Relaxed crystal structures

Nb6Si5 (Ibam), relaxed in r2SCAN:
{"group": "Ibam", "cell": {"a": 7.928, "b": 16.785, "c": 5.195}, "sites": [["Nb", "8g", 0, 0.3098, 0.25], ["Nb", "8j", 0.1174, 0.1433, 0], ["Nb", "8j", 0.2476, 0.4366, 0], ["Si", "4a", 0, 0, 0.25], ["Si", "8j", 0.0854, 0.5626, 0], ["Si", "8j", 0.2025, 0.7863, 0]]}

TaNbSb (P4/nmm), relaxed in r2SCAN:
{"group": "P4/nmm", "origin": 2, "cell": {"a": 3.468, "c": 10.641}, "sites": [["Ta", "2c", 0.25, 0.25, 0.074], ["Nb", "2c", 0.25, 0.25, 0.7797], ["Sb", "2c", 0.25, 0.25, 0.3584]]}

NbMoSb (P4/nmm), relaxed in r2SCAN:
{"group": "P4/nmm", "origin": 2, "cell": {"a": 3.367, "c": 10.683}, "sites": [["Mo", "2c", 0.25, 0.25, 0.0723], ["Nb", "2c", 0.25, 0.25, 0.7903], ["Sb", "2c", 0.25, 0.25, 0.3612]]}

Ta3Nb3Pb2 (P4mm), relaxed in r2SCAN:
{"group": "P4mm", "cell": {"a": 3.351, "c": 15.076}, "sites": [["Pb", "1a", 0, 0, 0.0815], ["Nb", "1b", 0.5, 0.5, 0.2147], ["Ta", "1a", 0, 0, 0.316], ["Nb", "1b", 0.5, 0.5, 0.4218], ["Ta", "1a", 0, 0, 0.5331], ["Ta", "1b", 0.5, 0.5, 0.6395], ["Nb", "1a", 0, 0, 0.7394], ["Pb", "1b", 0.5, 0.5, 0.8728]]}

Nb2SnB2 (Pmmn), relaxed in r2SCAN:
{"group": "Pmmn", "origin": 2, "cell": {"a": 3.261, "b": 3.136, "c": 13.992}, "sites": [["Nb", "2a", 0.25, 0.25, 0.9337], ["B", "2a", 0.25, 0.25, 0.1226], ["B", "2b", 0.25, 0.75, 0.1895], ["Nb", "2b", 0.25, 0.75, 0.7503], ["Sn", "2b", 0.25, 0.75, 0.4005]]}

Nb2GeB2 (Pmmn), relaxed in r2SCAN:
{"group": "Pmmn", "origin": 2, "cell": {"a": 3.325, "b": 3.192, "c": 11.389}, "sites": [["Nb", "2a", 0.25, 0.25, 0.9193], ["B", "2a", 0.25, 0.25, 0.1478], ["B", "2b", 0.25, 0.75, 0.228], ["Nb", "2b", 0.25, 0.75, 0.6921], ["Ge", "2b", 0.25, 0.75, 0.4347]]}

Nb2B2As (Pmmn), relaxed in r2SCAN:
{"group": "Pmmn", "origin": 2, "cell": {"a": 3.348, "b": 3.204, "c": 12.54}, "sites": [["Nb", "2a", 0.25, 0.25, 0.9265], ["B", "2a", 0.25, 0.25, 0.1333], ["B", "2b", 0.25, 0.75, 0.2065], ["Nb", "2b", 0.25, 0.75, 0.7253], ["As", "2b", 0.25, 0.75, 0.385]]}

Nb2GeB3 (Cmcm), relaxed in r2SCAN:
{"group": "Cmcm", "cell": {"a": 3.319, "b": 24.955, "c": 3.158}, "sites": [["Nb", "4c", 0, 0.5539, 0.25], ["Nb", "4c", 0, 0.3396, 0.25], ["B", "4c", 0, 0.9821, 0.25], ["B", "4c", 0, 0.9097, 0.25], ["B", "4c", 0, 0.1252, 0.25], ["Ge", "4c", 0, 0.2194, 0.25]]}

NbGeB (Cmcm), relaxed in r2SCAN:
{"group": "Cmcm", "cell": {"a": 3.348, "b": 13.96, "c": 3.225}, "sites": [["Nb", "4c", 0, 0.5944, 0.25], ["B", "4c", 0, 0.9708, 0.25], ["Ge", "4c", 0, 0.803, 0.25]]}

Nb4GeB4 (Immm), relaxed in r2SCAN:
{"group": "Immm", "cell": {"a": 3.317, "b": 3.141, "c": 20.409}, "sites": [["Ge", "2a", 0, 0, 0], ["Nb", "4i", 0, 0, 0.4218], ["B", "4i", 0, 0, 0.1225], ["B", "4j", 0.5, 0, 0.3337], ["Nb", "4j", 0.5, 0, 0.2041]]}

Nb2SiB2 (Pmmn), relaxed in PBEsol:
{"group": "Pmmn", "origin": 2, "cell": {"a": 3.275, "b": 3.157, "c": 11.067}, "sites": [["Nb", "2a", 0.25, 0.25, 0.9175], ["B", "2a", 0.25, 0.25, 0.151], ["B", "2b", 0.25, 0.75, 0.236], ["Nb", "2b", 0.25, 0.75, 0.6852], ["Si", "2b", 0.25, 0.75, 0.4419]]}

TaNbAu (P4/nmm), relaxed in PBEsol:
{"group": "P4/nmm", "origin": 2, "cell": {"a": 3.346, "c": 9.307}, "sites": [["Ta", "2c", 0.25, 0.25, 0.0845], ["Nb", "2c", 0.25, 0.25, 0.743], ["Au", "2c", 0.25, 0.25, 0.4166]]}

Nb3ReAu2 (P2/m), relaxed in r2SCAN:
{"group": "P2/m", "cell": {"a": 4.498, "b": 3.305, "c": 13.871, "beta": 93.4}, "sites": [["Re", "2m", 0.2651, 0, 0.0815], ["Nb", "2n", 0.7648, 0.5, 0.0795], ["Nb", "2m", 0.7948, 0, 0.2478], ["Nb", "2n", 0.2952, 0.5, 0.2422], ["Au", "2m", 0.2971, 0, 0.4109], ["Au", "2n", 0.7973, 0.5, 0.4121]]}

NbRuAu (Pmma), relaxed in r2SCAN:
{"group": "Pmma", "cell": {"a": 4.516, "b": 3.079, "c": 14.172}, "sites": [["Nb", "2e", 0.25, 0, 0.0781], ["Nb", "2e", 0.25, 0, 0.7452], ["Ru", "2f", 0.25, 0.5, 0.2211], ["Ru", "2f", 0.25, 0.5, 0.9161], ["Au", "2e", 0.25, 0, 0.3899], ["Au", "2f", 0.25, 0.5, 0.5705]]}

Nb2ReRuAu2 (Pmma), relaxed in PBEsol:
{"group": "Pmma", "cell": {"a": 4.433, "b": 3.155, "c": 13.866}, "sites": [["Nb", "2e", 0.25, 0, 0.0796], ["Nb", "2e", 0.25, 0, 0.7487], ["Re", "2f", 0.25, 0.5, 0.9163], ["Ru", "2f", 0.25, 0.5, 0.2301], ["Au", "2e", 0.25, 0, 0.3979], ["Au", "2f", 0.25, 0.5, 0.5751]]}

Nb2RuIrAu2 (P2/m), relaxed in PBEsol:
{"group": "P2/m", "cell": {"a": 4.777, "b": 2.897, "c": 13.892, "beta": 92.4}, "sites": [["Nb", "2m", 0.8443, 0, 0.0842], ["Ir", "2n", 0.3401, 0.5, 0.0811], ["Nb", "2m", 0.4569, 0, 0.242], ["Ru", "2n", 0.9804, 0.5, 0.2419], ["Au", "2m", 0.1572, 0, 0.4128], ["Au", "2n", 0.6574, 0.5, 0.4103]]}

Nb2ReRuAu2 (Pmma), relaxed in r2SCAN:
{"group": "Pmma", "cell": {"a": 4.468, "b": 3.17, "c": 14.01}, "sites": [["Nb", "2e", 0.25, 0, 0.0795], ["Nb", "2e", 0.25, 0, 0.7496], ["Re", "2f", 0.25, 0.5, 0.9168], ["Ru", "2f", 0.25, 0.5, 0.2287], ["Au", "2e", 0.25, 0, 0.3973], ["Au", "2f", 0.25, 0.5, 0.5762]]}

Nb2ReRuAu2 (P4mm), relaxed in r2SCAN:
{"group": "P4mm", "cell": {"a": 3.239, "c": 9.472}, "sites": [["Re", "1a", 0, 0, 0], ["Nb", "1b", 0.5, 0.5, 0.1759], ["Ru", "1a", 0, 0, 0.3086], ["Au", "1b", 0.5, 0.5, 0.4911], ["Au", "1a", 0, 0, 0.6637], ["Nb", "1b", 0.5, 0.5, 0.8441]]}

Nb2ReRuAu2 (P4mm), relaxed in r2SCAN:
{"group": "P4mm", "cell": {"a": 3.342, "c": 8.944}, "sites": [["Re", "1a", 0, 0, 0], ["Ru", "1b", 0.5, 0.5, 0.1859], ["Nb", "1a", 0, 0, 0.3185], ["Au", "1b", 0.5, 0.5, 0.502], ["Au", "1a", 0, 0, 0.6744], ["Nb", "1b", 0.5, 0.5, 0.8583]]}

Nb2MoReAu2 (P4mm), relaxed in r2SCAN:
{"group": "P4mm", "cell": {"a": 3.299, "c": 9.257}, "sites": [["Re", "1a", 0, 0, 0], ["Mo", "1b", 0.5, 0.5, 0.1716], ["Nb", "1a", 0, 0, 0.3306], ["Au", "1b", 0.5, 0.5, 0.5005], ["Au", "1a", 0, 0, 0.6712], ["Nb", "1b", 0.5, 0.5, 0.8429]]}
